Relaxed crystal structures

RbBi3O4Cl2 (Amm2), relaxed in r2SCAN:
{"group": "Amm2", "cell": {"a": 5.588, "b": 5.567, "c": 13.29}, "sites": [["Rb", "2a", 0, 0, 0], ["Bi", "2a", 0, 0, 0.2744], ["Bi", "2b", 0.5, 0, 0.4386], ["Bi", "2b", 0.5, 0, 0.7717], ["O", "8f", 0.2618, 0.2386, 0.3548], ["Cl", "2a", 0, 0, 0.6395], ["Cl", "2b", 0.5, 0, 0.1256]]}

NaBi3O4Cl2 (Amm2), relaxed in r2SCAN:
{"group": "Amm2", "cell": {"a": 5.503, "b": 5.513, "c": 12.218}, "sites": [["Na", "2a", 0, 0, 0], ["Bi", "2a", 0, 0, 0.3072], ["Bi", "2b", 0.5, 0, 0.4921], ["Bi", "2b", 0.5, 0, 0.808], ["O", "8f", 0.2572, 0.2419, 0.397], ["Cl", "2a", 0, 0, 0.6523], ["Cl", "2b", 0.5, 0, 0.1423]]}

RbBi3O4F2 (Amm2), relaxed in r2SCAN:
{"group": "Amm2", "cell": {"a": 5.39, "b": 5.363, "c": 12.853}, "sites": [["Rb", "2a", 0, 0, 0], ["Bi", "2a", 0, 0, 0.2573], ["Bi", "2b", 0.5, 0, 0.4309], ["Bi", "2b", 0.5, 0, 0.7509], ["O", "8f", 0.2583, 0.2438, 0.3452], ["F", "2a", 0, 0, 0.6581], ["F", "2b", 0.5, 0, 0.1445]]}

KBi3O4F2 (Cm), relaxed in r2SCAN:
{"group": "Cm", "cell": {"a": 7.48, "b": 8.3, "c": 6.155, "beta": 113.24}, "sites": [["K", "2a", 0.007, 0, 0.27], ["Bi", "2a", 0.4842, 0, 0.1785], ["Bi", "4b", 0.0955, 0.2508, 0.7833], ["O", "2a", 0.1633, 0, -0.0826], ["O", "2a", 0.6384, 0, -0.0435], ["O", "4b", -0.0817, 0.2575, -0.0075], ["F", "4b", 0.263, 0.3082, 0.4379]]}

Bi3O3(OH)F2 (P1), relaxed in r2SCAN:
{"group": "P1", "cell": {"a": 7.172, "b": 4.078, "c": 5.941, "alpha": 86.71, "beta": 69.12, "gamma": 71.83}, "sites": [["Bi", "1a", 0, 0.5, 0.788], ["Bi", "1a", 0.3451, 0.7613, -0.002], ["Bi", "1a", 0.7406, 0.1159, 0.3208], ["O", "1a", 0.0105, -0.0208, -0.045], ["O", "1a", 0.2906, 0.3352, 0.8495], ["O", "1a", 0.7593, 0.6011, 0.1427], ["O", "1a", 0.4449, 0.2898, 0.2537], ["H", "1a", 0.3434, 0.174, 0.342], ["F", "1a", 1.1068, 0.0009, 0.4005], ["F", "1a", 0.642, 0.6155, 0.66]]}

Bi3O3(OH)F2 (P1), no spin, relaxed in r2SCAN:
{"group": "P1", "cell": {"a": 5.517, "b": 5.405, "c": 5.953, "alpha": 77.52, "beta": 96.48, "gamma": 91.33}, "sites": [["Bi", "1a", 0.51, 0.5, 0.23], ["Bi", "1a", 0.4993, 0.0542, 0.8075], ["Bi", "1a", 0.9447, 0.5767, 0.8289], ["O", "1a", 0.1939, 0.2723, 0.0524], ["O", "1a", 0.6865, 0.3159, 0.0087], ["O", "1a", 0.2636, 0.7595, 0.0113], ["O", "1a", 0.7488, 0.7878, 1.0367], ["H", "1a", 0.1048, 0.1196, 0.111], ["F", "1a", -0.1451, 0.1777, 0.641], ["F", "1a", 0.534, 0.7424, 0.5821]]}

Bi3O3(OH)F2 (Cm), no spin, relaxed in r2SCAN:
{"group": "Cm", "cell": {"a": 7.15, "b": 12.035, "c": 4.077, "beta": 120.3}, "sites": [["Bi", "2a", 0, 0, 0], ["Bi", "4b", 0.1163, 0.3414, 0.1769], ["O", "2a", 0.3959, 0, 0.9225], ["O", "2a", 0.8403, 0, 0.3687], ["O", "4b", 0.2879, 0.3584, 0.8177], ["H", "2a", 0.3742, 0, 0.6685], ["F", "4b", 0.3336, 0.1757, 0.3749]]}

Bi3O3(OH)F2 (P1), no spin, relaxed in r2SCAN:
{"group": "P1", "cell": {"a": 7.519, "b": 4.28, "c": 5.969, "alpha": 82.35, "beta": 61.47, "gamma": 86.9}, "sites": [["Bi", "1a", 0.109, 0.563, 0.774], ["Bi", "1a", 0.3109, 1.0443, 0.0993], ["Bi", "1a", 0.7538, 1.0306, 0.249], ["O", "1a", 0.0669, 0.0426, 0.938], ["O", "1a", 0.3173, 0.5083, -0.0785], ["O", "1a", 0.8406, 0.5298, 0.132], ["O", "1a", 0.6673, 0.0869, 0.9423], ["H", "1a", 0.7773, 0.0605, 0.7719], ["F", "1a", 0.9887, 0.0512, 0.4512], ["F", "1a", 0.3716, 0.2127, 0.4017]]}

Bi3O3(OH)Cl2 (P1), relaxed in r2SCAN:
{"group": "P1", "cell": {"a": 7.674, "b": 4.12, "c": 6.611, "alpha": 86.68, "beta": 76.36, "gamma": 72.26}, "sites": [["Bi", "1a", 0, 0.5, 0.82], ["Bi", "1a", 0.3462, 0.7596, 1.0001], ["Bi", "1a", 0.7877, 0.0862, 0.26], ["O", "1a", 0.019, 0.9764, 0.9629], ["O", "1a", 0.2635, 0.3467, 0.9011], ["O", "1a", 0.8039, 0.5828, 0.1183], ["O", "1a", 0.511, 0.25, 0.1801], ["H", "1a", 0.4196, 0.2136, 0.3016], ["Cl", "1a", 0.1597, -0.0537, 0.4254], ["Cl", "1a", 0.6198, 0.6348, 0.6353]]}

Bi3O3(OH)F2 (P1), no spin, relaxed in r2SCAN:
{"group": "P1", "cell": {"a": 7.423, "b": 4.286, "c": 6.467, "alpha": 79.83, "beta": 53.98, "gamma": 82.7}, "sites": [["Bi", "1a", 0.115, 0.529, 0.758], ["Bi", "1a", 0.3119, 0.9713, 0.0588], ["Bi", "1a", 0.7298, 0.9935, 0.2506], ["O", "1a", 0.0807, -0.0051, 0.9177], ["O", "1a", 0.3348, 0.4389, -0.1285], ["O", "1a", 0.8134, 0.4974, 0.131], ["O", "1a", 0.9575, -0.0628, 0.3966], ["H", "1a", 0.9013, 0.0263, 0.5538], ["F", "1a", 0.7239, 0.072, 0.8989], ["F", "1a", 0.3157, 0.1691, 0.3582]]}

Bi3O3(OH)F2 (P1), no spin, relaxed in r2SCAN:
{"group": "P1", "cell": {"a": 3.673, "b": 3.778, "c": 10.799, "alpha": 76.29, "beta": 87.71, "gamma": 90.22}, "sites": [["Bi", "1a", 0.062, 0.062, 0.877], ["Bi", "1a", 0.5223, 0.419, 0.1254], ["Bi", "1a", 0.6001, 0.8536, 0.5528], ["O", "1a", 0.5494, -0.0218, -0.0006], ["O", "1a", 0.0479, 0.4811, -0.0037], ["O", "1a", 0.0985, 1.0961, 0.605], ["O", "1a", 0.6149, 0.3264, 0.3914], ["H", "1a", -0.1358, 0.4051, 0.3658], ["F", "1a", 1.0515, 0.7917, 0.202], ["F", "1a", 0.5771, 0.614, 0.7868]]}

LiBi3O4Cl2 (Amm2), relaxed in r2SCAN:
{"group": "Amm2", "cell": {"a": 5.453, "b": 5.458, "c": 12.173}, "sites": [["Li", "2a", 0, 0, 0], ["Bi", "2a", 0, 0, 0.3542], ["Bi", "2b", 0.5, 0, 0.545], ["Bi", "2b", 0.5, 0, 0.8575], ["O", "8f", 0.2527, 0.2463, 0.4499], ["Cl", "2a", 0, 0, 0.7126], ["Cl", "2b", 0.5, 0, 0.2024]]}

LiBi3O4F2 (Cm), no spin, relaxed in r2SCAN:
{"group": "Cm", "cell": {"a": 7.581, "b": 7.671, "c": 5.457, "beta": 102.5}, "sites": [["Li", "2a", 0.005, 0, 0.16], ["Bi", "2a", 0.5443, 0, 0.2013], ["Bi", "4b", 0.2164, 0.2363, 0.7757], ["O", "2a", 0.2561, 0, 0.014], ["O", "2a", 0.7437, 0, -0.0337], ["O", "4b", 0.0002, 0.2493, 0.001], ["F", "2a", -0.0132, 0, 0.5167], ["F", "2a", 0.3888, 0, 0.5787]]}

Bi3O3(OH)F2 (P1), relaxed in r2SCAN:
{"group": "P1", "cell": {"a": 7.582, "b": 4.078, "c": 5.942, "alpha": 86.7, "beta": 61.49, "gamma": 73.27}, "sites": [["Bi", "1a", 0, 0.5, 0.788], ["Bi", "1a", 0.2596, 0.8563, 1.0611], ["Bi", "1a", 0.6549, 0.106, 0.3432], ["O", "1a", -0.0104, 0.9896, 0.9653], ["O", "1a", 0.241, 0.3602, 0.9016], ["O", "1a", 0.7095, 0.6256, 0.1402], ["O", "1a", 0.5555, 0.7347, 0.6986], ["H", "1a", 0.657, 0.5169, 0.6848], ["F", "1a", -0.1065, 0.1077, 0.5069], ["F", "1a", 0.3579, 0.2573, 0.3019]]}
